Relaxed structures: Si0.96875Ge0.03125/Si0.375Ge0.625 on Si(110)

Each layer is strained to the substrate's lattice, and an alloy is one quasirandom cell.

A superlattice of the two layers (Ge42Si86), relaxed in r2SCAN:
128
Lattice="7.682 0 0 0 10.864 0 0 0 31.2992" pbc="T T T"
Si 3.837 5.425 0.945
Si 1.92 4.059 0.957
Si 5.76 4.079 0.966
Si 0.003 5.409 0.995
Si 1.922 9.513 0.98
Si 5.761 9.524 0.995
Si 0.003 10.863 0.953
Si 3.839 10.852 0.998
Si 0.001 1.362 2.867
Si 3.84 1.363 2.895
Si 1.92 2.713 2.883
Si 5.762 2.712 2.877
Si 0.002 6.785 2.895
Si 3.839 6.784 2.866
Si 1.919 8.14 2.885
Si 5.763 8.138 2.888
Si -0.001 0.007 4.79
Si 1.916 4.069 4.8
Si 5.765 4.067 4.799
Si 0 5.43 4.812
Si 3.841 5.41 4.769
Si 1.916 9.511 4.799
Si 5.766 9.509 4.8
Si 3.842 10.861 4.809
Si 0 1.356 6.721
Si 3.841 1.354 6.729
Si 1.921 2.713 6.722
Si 5.761 2.713 6.725
Si 0 6.791 6.728
Ge 3.841 6.79 6.716
Si 1.896 8.168 6.725
Si 5.786 8.168 6.725
Si 1.917 4.067 8.645
Si 0 5.431 8.646
Si 5.765 9.51 8.648
Si 0 0.005 8.651
Si 5.765 4.067 8.651
Si 3.841 5.411 8.663
Si 1.917 9.509 8.653
Si 3.841 10.863 8.652
Si 0 1.36 10.571
Si 3.841 1.359 10.572
Si 1.917 2.711 10.563
Si 5.765 2.712 10.573
Si 0 6.787 10.564
Si 3.841 6.785 10.564
Si 1.92 8.144 10.57
Si 5.762 8.144 10.561
Si 0 0.004 12.489
Si 1.917 4.069 12.479
Si 5.765 4.068 12.495
Si 0 5.428 12.481
Si 3.841 5.408 12.464
Si 1.916 9.515 12.485
Si 5.765 9.516 12.47
Si 3.841 10.861 12.49
Si 0.001 1.356 14.418
Si 3.839 1.354 14.41
Si 1.921 2.697 14.384
Si 5.761 2.698 14.409
Si 0 6.81 14.377
Ge 3.842 6.812 14.387
Si 1.895 8.171 14.405
Si 5.787 8.167 14.379
Si 3.843 0.034 16.349
Ge 7.679 5.477 16.349
Ge 5.766 9.527 16.335
Si 7.68 0.046 16.37
Ge 1.915 4.038 16.353
Ge 5.766 4.021 16.402
Ge 3.843 5.457 16.395
Ge 1.916 9.516 16.386
Ge 3.874 1.308 18.367
Ge 7.649 1.311 18.397
Ge 1.921 2.704 18.373
Si 5.761 2.726 18.404
Ge 0.025 6.815 18.368
Ge 3.816 6.816 18.401
Si 1.918 8.214 18.396
Ge 5.764 8.225 18.39
Si 5.758 4.035 20.342
Ge 7.659 5.419 20.347
Si 1.921 9.52 20.341
Ge 1.922 4.024 20.397
Ge 3.863 5.438 20.401
Si 5.762 9.545 20.372
Si 3.836 10.846 20.354
Si 0.006 10.858 20.398
Si 0.023 1.314 22.349
Ge 3.817 1.311 22.34
Ge 5.788 2.704 22.324
Ge 7.675 6.787 22.337
Ge 1.948 8.18 22.322
Ge 5.734 8.188 22.324
Si 1.896 2.68 22.353
Si 3.848 6.79 22.351
Si 0.002 0.039 24.321
Si 3.841 0.024 24.344
Ge 1.922 4.029 24.315
Ge 3.838 5.472 24.325
Ge 5.763 9.54 24.336
Ge 5.759 4.033 24.368
Ge 0.002 5.456 24.351
Ge 1.92 9.52 24.367
Ge 3.872 1.311 26.346
Ge 7.651 1.314 26.345
Ge 1.924 2.707 26.345
Si 5.758 2.725 26.361
Ge 0.028 6.813 26.355
Ge 3.814 6.812 26.353
Si 1.918 8.21 26.366
Ge 5.764 8.217 26.372
Si 5.759 4.034 28.299
Ge 7.659 5.422 28.332
Si 1.921 9.515 28.31
Si 3.837 10.845 28.328
Ge 1.922 4.024 28.371
Ge 3.864 5.439 28.357
Si 5.763 9.537 28.355
Si 0.005 10.86 28.351
Si 0.021 1.316 30.302
Ge 3.818 1.314 30.311
Si 1.895 2.696 30.343
Ge 5.788 2.722 30.292
Si 3.848 6.769 30.327
Ge 7.675 6.768 30.341
Ge 1.948 8.177 30.297
Ge 5.734 8.188 30.323
